Relaxed surfaces of NaY4GaS4 (I4/m)

Miller indices refer to the conventional cell with roughly a = 8.8 Å, c = 5.6 Å. A slab's termination, or an adsorbate's site, needn't be the most stable one. Unless it was free, the lattice is the bulk crystal's, which may come from another functional.

A (001) slab with N added as an adsorbate (3 Ga, 1 N, 3 Na, 12 S and 12 Y atoms), relaxed in RPBE with the first 20 atoms held:
31
Lattice="9.0955 0 0 0 9.0955 0 0 0 20.9566" pbc="T T F"
Ga 4.548 4.548 6.016
Na 0 0 6.32
S 6.224 0.925 6.371
S 0.925 2.871 6.371
S 8.171 6.224 6.371
S 2.871 8.171 6.371
Y 3.616 1.828 6.528
Y 7.267 3.616 6.528
Y 1.828 5.479 6.528
Y 5.479 7.267 6.528
Ga 0 0 9.228
Y 6.399 0.909 9.228
S 3.63 1.739 9.228
Y 0.909 2.697 9.228
S 7.356 3.63 9.228
Na 4.548 4.548 9.228
S 1.739 5.466 9.228
Y 8.186 6.399 9.228
S 5.466 7.356 9.228
Y 2.697 8.186 9.228
Y 3.465 1.599 11.895
Y 1.669 5.476 11.892
Y 7.226 3.678 11.999
S 8.35 6.432 11.983
Y 5.511 7.166 12.002
Na 9.017 0.083 12.149
S 6.158 0.947 12.1
S 0.869 2.85 12.121
S 2.855 8.05 12.111
N 5.881 5.162 12.724
Ga 4.206 4.334 12.764

A (001) slab with N added as an adsorbate (3 Ga, 1 N, 3 Na, 12 S and 12 Y atoms), relaxed in RPBE with the first 20 atoms held:
31
Lattice="9.0955 0 0 0 9.0955 0 0 0 20.9566" pbc="T T F"
Ga 4.548 4.548 6.016
Na 0 0 6.32
S 6.224 0.925 6.371
S 0.925 2.871 6.371
S 8.171 6.224 6.371
S 2.871 8.171 6.371
Y 3.616 1.828 6.528
Y 7.267 3.616 6.528
Y 1.828 5.479 6.528
Y 5.479 7.267 6.528
Ga 0 0 9.228
Y 6.399 0.909 9.228
S 3.63 1.739 9.228
Y 0.909 2.697 9.228
S 7.356 3.63 9.228
Na 4.548 4.548 9.228
S 1.739 5.466 9.228
Y 8.186 6.399 9.228
S 5.466 7.356 9.228
Y 2.697 8.186 9.228
N 4.262 5.005 11.765
Y 3.516 1.609 11.895
Y 7.511 3.532 11.893
Y 2.098 5.382 11.878
Y 5.392 6.865 11.897
S 6.183 1.058 12.06
S 1.031 2.833 12.147
S 8.136 6.151 12.065
Na 9.021 8.96 12.116
S 2.897 8.062 12.196
Ga 4.815 4.002 13.429

A (001) slab (3 Ga, 3 Na, 12 S and 12 Y atoms), relaxed in RPBE with the first 20 atoms held:
30
Lattice="9.0955 0 0 0 9.0955 0 0 0 20.9566" pbc="T T F"
Ga 4.548 4.548 6.016
Na 0 0 6.32
S 6.224 0.925 6.371
S 0.925 2.871 6.371
S 8.171 6.224 6.371
S 2.871 8.171 6.371
Y 3.616 1.828 6.528
Y 7.267 3.616 6.528
Y 1.828 5.479 6.528
Y 5.479 7.267 6.528
Ga 0 0 9.228
Y 6.399 0.909 9.228
S 3.63 1.739 9.228
Y 0.909 2.697 9.228
S 7.356 3.63 9.228
Na 4.548 4.548 9.228
S 1.739 5.466 9.228
Y 8.186 6.399 9.228
S 5.466 7.356 9.228
Y 2.697 8.186 9.228
Y 3.616 1.825 11.925
Y 7.27 3.615 11.924
Y 1.829 5.478 11.925
Y 5.483 7.265 11.925
Na 9.093 0.003 12.15
S 6.226 0.921 12.084
S 0.921 2.87 12.082
S 8.175 6.224 12.085
S 2.874 8.173 12.082
Ga 4.549 4.546 12.447
